Relaxed structures from a DFT study of CH3NH adsorbed on Si-terminated C54-TiSi2(111)

They can include metastable forms and reference structures, such as a clean host or a free molecule. Learned potentials proposed many of the starting structures, and made any amorphous part.

A slab (CH4NSi48Ti24), relaxed in rev-vdW-DF2 with the first 30 atoms held:
78
Lattice="11.8869 0 0 -3.2621 11.4608 0 0 0 22.5" pbc="T T F"
Si 0.07 2.651 6
Si 6.014 2.651 6
Si 2.945 6.471 6
Si 8.889 6.471 6
Si -0.123 10.292 6
Si 5.82 10.292 6
Si 3.042 1.896 6.934
Si 8.986 1.896 6.934
Si -0.026 5.716 6.934
Si 5.917 5.716 6.934
Si 2.849 9.536 6.934
Si 8.792 9.536 6.934
Ti 5.072 0.384 7.256
Ti 11.016 0.384 7.256
Ti 2.004 4.204 7.256
Ti 7.947 4.204 7.256
Ti -1.065 8.024 7.256
Ti 4.879 8.024 7.256
Ti -0.968 3.448 8.19
Ti 4.975 3.448 8.19
Ti 1.907 7.269 8.19
Ti 7.85 7.269 8.19
Ti -1.162 11.089 8.19
Ti 4.782 11.089 8.19
Si 1.062 1.936 8.512
Si 7.005 1.936 8.512
Si 3.937 5.757 8.512
Si 9.88 5.757 8.512
Si 0.868 9.577 8.512
Si 6.812 9.577 8.512
Si 9.934 1.197 9.447
Si 4.002 1.215 9.457
Si 0.927 5.035 9.455
Si 6.871 5.026 9.46
Si 3.804 8.842 9.455
Si -2.142 8.85 9.456
Si 8.866 3.445 9.722
Si 2.913 3.456 9.743
Si -0.151 7.277 9.721
Si 5.798 7.27 9.729
Si 2.731 11.088 9.732
Si 8.664 11.096 9.721
Si 5.907 2.703 10.545
Si 2.824 6.505 10.546
Si 8.757 6.521 10.538
Si -0.236 10.336 10.544
Si -0.043 2.734 10.582
Si 5.687 10.329 10.552
Ti 1.988 1.184 11.117
Ti 7.951 1.185 11.129
Ti -1.093 5.021 11.088
Ti 4.864 4.998 11.13
Ti 1.803 8.82 11.117
Ti 7.739 8.818 11.125
Ti 4.94 0.435 11.9
Ti 10.874 0.402 11.902
Ti 7.835 4.249 11.9
Ti -1.205 8.079 11.892
Ti 4.74 8.081 11.894
Ti 1.858 4.26 11.96
Si 3.846 2.736 12.211
Si 9.874 2.769 12.239
Si 0.756 6.573 12.225
Si -2.306 10.359 12.223
Si 6.694 6.554 12.256
Si 3.634 10.386 12.261
Si 0.314 2.31 12.93
Si 6.178 2.582 12.906
Si 9.029 6.427 12.896
Si 3.088 6.457 12.908
Si 0.026 10.23 12.909
Si 5.969 10.229 12.921
N 1.105 3.512 14.01
H 1.938 3.113 14.454
H -0.544 4.744 14.476
C 0.344 4.333 14.974
H 0.966 5.173 15.318
H 0.021 3.737 15.841

A slab (CH4NSi48Ti24), relaxed in rev-vdW-DF2 with the first 30 atoms held:
78
Lattice="11.8869 0 0 -3.2621 11.4608 0 0 0 22.5" pbc="T T F"
Si 0.07 2.651 6
Si 6.014 2.651 6
Si 2.945 6.471 6
Si 8.889 6.471 6
Si -0.123 10.292 6
Si 5.82 10.292 6
Si 3.042 1.896 6.934
Si 8.986 1.896 6.934
Si -0.026 5.716 6.934
Si 5.917 5.716 6.934
Si 2.849 9.536 6.934
Si 8.792 9.536 6.934
Ti 5.072 0.384 7.256
Ti 11.016 0.384 7.256
Ti 2.004 4.204 7.256
Ti 7.947 4.204 7.256
Ti -1.065 8.024 7.256
Ti 4.879 8.024 7.256
Ti -0.968 3.448 8.19
Ti 4.975 3.448 8.19
Ti 1.907 7.269 8.19
Ti 7.85 7.269 8.19
Ti -1.162 11.089 8.19
Ti 4.782 11.089 8.19
Si 1.062 1.936 8.512
Si 7.005 1.936 8.512
Si 3.937 5.757 8.512
Si 9.88 5.757 8.512
Si 0.868 9.577 8.512
Si 6.812 9.577 8.512
Si -2.146 8.839 9.449
Si 3.998 1.214 9.458
Si 9.938 1.206 9.46
Si 0.926 5.029 9.456
Si 6.873 5.023 9.455
Si 3.807 8.855 9.458
Si 2.917 3.455 9.724
Si 8.867 3.451 9.729
Si -0.155 7.275 9.722
Si 5.798 7.267 9.732
Si 2.722 11.094 9.739
Si 8.67 11.085 9.721
Si -0.062 2.699 10.54
Si 5.892 2.686 10.544
Si 2.832 6.515 10.545
Si 5.711 10.343 10.545
Si 8.757 6.508 10.551
Si -0.233 10.373 10.575
Ti 1.975 1.198 11.094
Ti 7.929 1.177 11.131
Ti -1.079 4.997 11.124
Ti 4.873 5 11.117
Ti 1.792 8.823 11.123
Ti 7.754 8.823 11.124
Ti 10.896 0.429 11.9
Ti 1.862 4.256 11.895
Ti 7.811 4.263 11.893
Ti -1.202 8.048 11.906
Ti 4.748 8.075 11.899
Ti 4.936 0.441 11.95
Si 3.824 2.755 12.233
Si 0.761 6.536 12.226
Si -2.23 10.402 12.231
Si 3.647 10.375 12.213
Si 9.765 2.736 12.256
Si 6.704 6.566 12.261
Si 0.215 2.598 12.899
Si 6.159 2.639 12.906
Si 3.092 6.415 12.91
Si 9.041 6.411 12.92
Si 0.092 9.993 12.923
Si 5.98 10.22 12.907
N 0.84 11.248 13.977
H 3.43 0.502 14.275
H 2.339 10.003 14.801
C 1.721 10.861 15.102
H 5.655 0.235 15.353
H 1.133 10.579 15.99

A slab (CH4NSi48Ti24), relaxed in rev-vdW-DF2 with the first 30 atoms held:
78
Lattice="11.8869 0 0 -3.2621 11.4608 0 0 0 22.5" pbc="T T F"
Si 0.07 2.651 6
Si 6.014 2.651 6
Si 2.945 6.471 6
Si 8.889 6.471 6
Si -0.123 10.292 6
Si 5.82 10.292 6
Si 3.042 1.896 6.934
Si 8.986 1.896 6.934
Si -0.026 5.716 6.934
Si 5.917 5.716 6.934
Si 2.849 9.536 6.934
Si 8.792 9.536 6.934
Ti 5.072 0.384 7.256
Ti 11.016 0.384 7.256
Ti 2.004 4.204 7.256
Ti 7.947 4.204 7.256
Ti -1.065 8.024 7.256
Ti 4.879 8.024 7.256
Ti -0.968 3.448 8.19
Ti 4.975 3.448 8.19
Ti 1.907 7.269 8.19
Ti 7.85 7.269 8.19
Ti -1.162 11.089 8.19
Ti 4.782 11.089 8.19
Si 1.062 1.936 8.512
Si 7.005 1.936 8.512
Si 3.937 5.757 8.512
Si 9.88 5.757 8.512
Si 0.868 9.577 8.512
Si 6.812 9.577 8.512
Si 3.994 1.209 9.455
Si 9.936 1.214 9.456
Si 0.926 5.033 9.467
Si 6.867 5.036 9.454
Si -2.154 8.867 9.453
Si 3.801 8.855 9.451
Si 8.853 3.448 9.726
Si 2.919 3.452 9.73
Si 5.802 7.284 9.738
Si 2.728 11.098 9.729
Si 8.664 11.102 9.738
Si -0.181 7.286 9.762
Si -0.052 2.697 10.538
Si 5.891 2.697 10.536
Si 2.867 6.533 10.501
Si 8.787 6.533 10.512
Si -0.246 10.325 10.52
Si 5.704 10.342 10.538
Ti 1.988 1.177 11.13
Ti 7.933 1.186 11.12
Ti -1.082 4.998 11.11
Ti 4.863 4.995 11.115
Ti 1.81 8.815 11.132
Ti 7.739 8.816 11.142
Ti 4.942 0.468 11.882
Ti 10.851 0.46 11.895
Ti 1.864 4.262 11.895
Ti 7.784 4.274 11.885
Ti 4.718 8.115 11.879
Ti -1.212 8.104 12.008
Si 3.802 2.742 12.25
Si 9.74 2.764 12.257
Si 6.599 6.56 12.285
Si -2.371 10.397 12.277
Si 3.596 10.402 12.273
Si 0.715 6.529 12.403
Si 3.088 6.413 12.849
Si 0.191 2.622 12.896
Si 6.139 2.617 12.899
Si 8.89 6.473 12.856
Si 5.931 10.266 12.898
Si -0.056 10.382 12.861
N -0.117 7.189 13.874
H -0.727 6.484 14.297
H 1.339 8.589 14.505
C 0.589 7.916 14.943
H -0.118 8.521 15.532
H 1.111 7.215 15.615
